Relaxed surfaces of Ag3Ga4Se8 (P-4)

Miller indices refer to the conventional cell with roughly a = 5.8 Å, c = 10.8 Å. A slab's termination, or an adsorbate's site, needn't be the most stable one. Unless it was free, the lattice is the bulk crystal's, which may come from another functional.

A (101) slab (6 Ag, 8 Ga and 16 Se atoms), relaxed in RPBE with the first 11 atoms held:
30
Lattice="6.1196 0 0 0 12.5936 0 0 0 24.3072" pbc="T T F"
Se 4.75 12.458 10.512
Se 1.673 6.253 10.684
Ga 0 10.463 11.17
Ga 3.06 4.316 11.253
Se 4.681 8.551 11.693
Se 1.515 2.407 11.759
Ag 3.06 0.349 12.548
Se 4.446 4.856 13.199
Se 1.37 10.957 13.211
Ag 3.06 8.87 13.785
Ag 0 2.936 13.987
Se 0.942 1.126 7.619
Se 4.667 8.065 7.927
Ag 2.94 2.54 8.047
Ag 5.827 6.09 8.941
Ag 2.69 12.201 8.874
Se 1.388 9.868 9.196
Se 4.685 3.736 9.396
Ga 0.092 1.773 9.805
Ga 3.124 8.146 9.818
Se 1.483 6.854 14.486
Se 4.676 0.725 14.678
Ga 3.069 5.063 15.247
Ga 6.112 11.292 15.264
Ga 2.658 1.065 15.94
Ga 5.758 7.336 15.907
Se 4.656 9.474 16.008
Se 1.651 3.226 16.117
Se 1.522 11.905 17.048
Se 4.54 5.686 17.09

A (101) slab (6 Ag, 8 Ga and 16 Se atoms), relaxed in RPBE with the first 18 atoms held:
30
Lattice="6.1196 0 0 0 12.5936 0 0 0 24.3072" pbc="T T F"
Se 0.942 1.126 6.369
Se 4.667 8.065 6.677
Ag 2.94 2.54 6.797
Ag 2.69 12.201 7.624
Ag 5.827 6.09 7.691
Se 1.388 9.868 7.946
Se 4.685 3.736 8.146
Ga 0.092 1.773 8.555
Ga 3.124 8.146 8.568
Se 4.75 12.458 9.262
Se 1.673 6.253 9.434
Ga 0 10.463 9.92
Ga 3.06 4.316 10.003
Se 4.681 8.551 10.443
Se 1.515 2.407 10.509
Ag 3.06 0.349 11.298
Se 4.446 4.856 11.949
Se 1.37 10.957 11.961
Ag 3.248 9.04 12.661
Ag 0.079 3.04 12.781
Se 1.564 6.987 13.235
Se 4.712 0.802 13.395
Ga 3.093 5.157 13.995
Ga 0.033 11.383 14.022
Ga 2.714 1.157 14.683
Ga 5.83 7.42 14.654
Se 1.7 3.317 14.9
Se 4.738 9.567 14.857
Se 4.604 5.761 15.817
Se 1.573 12.006 15.794

A (101) slab with H added as an adsorbate (6 Ag, 8 Ga, 1 H and 16 Se atoms), relaxed in RPBE with the first 20 atoms held:
31
Lattice="6.1196 0 0 0 12.5936 0 0 0 24.3072" pbc="T T F"
Se 4.54 5.686 5.967
Se 1.522 11.905 6.009
Se 1.651 3.226 6.941
Se 4.656 9.474 7.05
Ga 2.658 1.065 7.117
Ga 5.758 7.336 7.15
Ga 3.069 5.063 7.811
Ga 6.112 11.292 7.793
Se 4.676 0.725 8.379
Se 1.483 6.854 8.571
Ag 0 2.936 9.071
Ag 3.06 8.87 9.273
Se 1.37 10.957 9.846
Se 4.446 4.856 9.859
Ag 3.06 0.349 10.509
Se 1.515 2.407 11.298
Se 4.681 8.551 11.364
Ga 3.06 4.316 11.804
Ga 0 10.463 11.888
Se 1.673 6.253 12.373
Se 4.754 12.455 12.526
Ga 3.039 8.164 13.14
Ga 0.06 1.797 13.242
Se 4.675 3.769 13.668
Se 1.412 9.896 13.824
Ag 5.931 6.237 14.144
Ag 2.667 12.23 14.148
Ag 2.933 2.51 14.954
Se 0.916 1.139 15.427
Se 4.104 7.619 15.373
H 4.914 8.864 15.389

A (101) slab with H added as an adsorbate (6 Ag, 8 Ga, 1 H and 16 Se atoms), relaxed in RPBE with the first 18 atoms held:
31
Lattice="6.1196 0 0 0 12.5936 0 0 0 24.3072" pbc="T T F"
Se 0.942 1.126 6.369
Se 4.667 8.065 6.677
Ag 2.94 2.54 6.797
Ag 2.69 12.201 7.624
Ag 5.827 6.09 7.691
Se 1.388 9.868 7.946
Se 4.685 3.736 8.146
Ga 0.092 1.773 8.555
Ga 3.124 8.146 8.568
Se 4.75 12.458 9.262
Se 1.673 6.253 9.434
Ga 0 10.463 9.92
Ga 3.06 4.316 10.003
Se 4.681 8.551 10.443
Se 1.515 2.407 10.509
Ag 3.06 0.349 11.298
Se 4.446 4.856 11.949
Se 1.37 10.957 11.961
Ag 3.353 9.164 12.597
Ag 0.096 3.008 12.697
Se 1.592 7.053 13.249
Se 4.712 0.815 13.426
Ga 2.923 5.051 13.793
Ga 0.049 11.405 13.982
Ga 5.866 7.588 14.589
Ga 2.716 1.09 14.68
Se 1.692 3.283 14.926
Se 4.709 9.624 14.93
H 5.52 4.777 15.522
Se 4.538 5.864 15.789
Se 1.527 12.015 15.832

A (101) slab (6 Ag, 8 Ga and 16 Se atoms), relaxed in RPBE with the first 20 atoms held:
30
Lattice="6.1196 0 0 0 12.5936 0 0 0 24.3072" pbc="T T F"
Se 4.54 5.686 5.967
Se 1.522 11.905 6.009
Se 1.651 3.226 6.941
Se 4.656 9.474 7.05
Ga 2.658 1.065 7.117
Ga 5.758 7.336 7.15
Ga 3.069 5.063 7.811
Ga 6.112 11.292 7.793
Se 4.676 0.725 8.379
Se 1.483 6.854 8.571
Ag 0 2.936 9.071
Ag 3.06 8.87 9.273
Se 1.37 10.957 9.846
Se 4.446 4.856 9.859
Ag 3.06 0.349 10.509
Se 1.515 2.407 11.298
Se 4.681 8.551 11.364
Ga 3.06 4.316 11.804
Ga 0 10.463 11.888
Se 1.673 6.253 12.373
Se 4.756 12.46 12.521
Ga 0.077 1.786 13.246
Ga 3.113 8.148 13.241
Se 4.694 3.768 13.661
Se 1.424 9.897 13.817
Ag 5.877 6.205 14.117
Ag 2.687 12.218 14.159
Ag 2.956 2.522 14.978
Se 4.206 7.636 15.32
Se 0.938 1.136 15.426

A (101) slab with OH added as an adsorbate (6 Ag, 8 Ga, 1 H, 1 O and 16 Se atoms), relaxed in RPBE with the first 20 atoms held:
32
Lattice="6.1196 0 0 0 12.5936 0 0 0 24.3072" pbc="T T F"
Se 4.54 5.686 5.967
Se 1.522 11.905 6.009
Se 1.651 3.226 6.941
Se 4.656 9.474 7.05
Ga 2.658 1.065 7.117
Ga 5.758 7.336 7.15
Ga 3.069 5.063 7.811
Ga 6.112 11.292 7.793
Se 4.676 0.725 8.379
Se 1.483 6.854 8.571
Ag 0 2.936 9.071
Ag 3.06 8.87 9.273
Se 1.37 10.957 9.846
Se 4.446 4.856 9.859
Ag 3.06 0.349 10.509
Se 1.515 2.407 11.298
Se 4.681 8.551 11.364
Ga 3.06 4.316 11.804
Ga 0 10.463 11.888
Se 1.673 6.253 12.373
Se 4.76 12.457 12.529
Ga 3.061 8.141 13.154
Ga 0.069 1.797 13.252
Se 4.675 3.775 13.665
Se 1.444 9.903 13.806
Ag 5.923 6.211 14.146
Ag 2.696 12.251 14.19
Ag 2.918 2.546 14.966
Se 0.917 1.147 15.437
Se 4.102 7.564 15.376
H 5.669 9.287 15.379
O 4.825 9.19 15.877

A (101) slab with OH added as an adsorbate (6 Ag, 8 Ga, 1 H, 1 O and 16 Se atoms), relaxed in RPBE with the first 18 atoms held:
32
Lattice="6.1196 0 0 0 12.5936 0 0 0 24.3072" pbc="T T F"
Se 0.942 1.126 6.369
Se 4.667 8.065 6.677
Ag 2.94 2.54 6.797
Ag 2.69 12.201 7.624
Ag 5.827 6.09 7.691
Se 1.388 9.868 7.946
Se 4.685 3.736 8.146
Ga 0.092 1.773 8.555
Ga 3.124 8.146 8.568
Se 4.75 12.458 9.262
Se 1.673 6.253 9.434
Ga 0 10.463 9.92
Ga 3.06 4.316 10.003
Se 4.681 8.551 10.443
Se 1.515 2.407 10.509
Ag 3.06 0.349 11.298
Se 4.446 4.856 11.949
Se 1.37 10.957 11.961
Ag 3.593 9.348 12.677
Ag 0.162 2.995 12.808
Se 1.525 7.438 12.797
Ga 2.501 5.336 13.246
Se 4.688 0.731 13.501
Ga 0.176 11.46 14.019
Ga 0.104 7.641 14.652
Se 1.407 4.098 15.021
Se 4.885 9.581 15.001
Ga 3.442 0.559 15.561
Se 5.979 5.671 15.998
Se 1.442 12.045 16.027
H 5.113 1.493 16.913
O 4.167 1.308 17.044

A (101) slab with OH added as an adsorbate (6 Ag, 8 Ga, 1 H, 1 O and 16 Se atoms), relaxed in RPBE with the first 20 atoms held:
32
Lattice="6.1196 0 0 0 12.5936 0 0 0 24.3072" pbc="T T F"
Se 4.54 5.686 5.967
Se 1.522 11.905 6.009
Se 1.651 3.226 6.941
Se 4.656 9.474 7.05
Ga 2.658 1.065 7.117
Ga 5.758 7.336 7.15
Ga 3.069 5.063 7.811
Ga 6.112 11.292 7.793
Se 4.676 0.725 8.379
Se 1.483 6.854 8.571
Ag 0 2.936 9.071
Ag 3.06 8.87 9.273
Se 1.37 10.957 9.846
Se 4.446 4.856 9.859
Ag 3.06 0.349 10.509
Se 1.515 2.407 11.298
Se 4.681 8.551 11.364
Ga 3.06 4.316 11.804
Ga 0 10.463 11.888
Se 1.673 6.253 12.373
Se 4.745 12.473 12.502
Ga 0.088 1.76 13.221
Ag 5.298 6.344 13.182
Ga 3.483 8.978 13.545
Se 4.676 3.737 13.644
Se 1.385 10.156 13.844
Ag 2.738 12.445 14.264
Se 2.889 6.713 14.394
H 5.342 9.645 14.939
Ag 2.867 2.698 15.033
O 4.371 9.699 14.993
Se 0.876 1.281 15.473
